Relaxed point defects in TiTe4 (P4/mcc)

Each is one defect in a periodic cell, named by the atoms that it adds and removes. Nearby atoms may have rearranged, and its site needn't be the most stable one. Unless it was free, the lattice is the bulk crystal's, which may come from another functional.

One interstitial H atom (HTe8Ti2), relaxed in r2SCAN with the lattice free:
11
Lattice="6.5545 -0.0085 0.021 6.5461 6.647 -0.0301 6.5757 -0.0635 7.1007" pbc="T T T"
Te 5.608 4.553 -0.002
Te 8.58 5.773 0.027
Te 4.446 0.842 0.079
H 7.176 1.856 1.469
Ti 13.086 6.577 1.863
Te 8.667 0.811 3.611
Te 5.615 2.07 3.598
Te 13.949 4.441 3.581
Te 10.974 5.667 3.575
Ti 13.075 6.588 5.33
Te 14.065 2.206 6.882
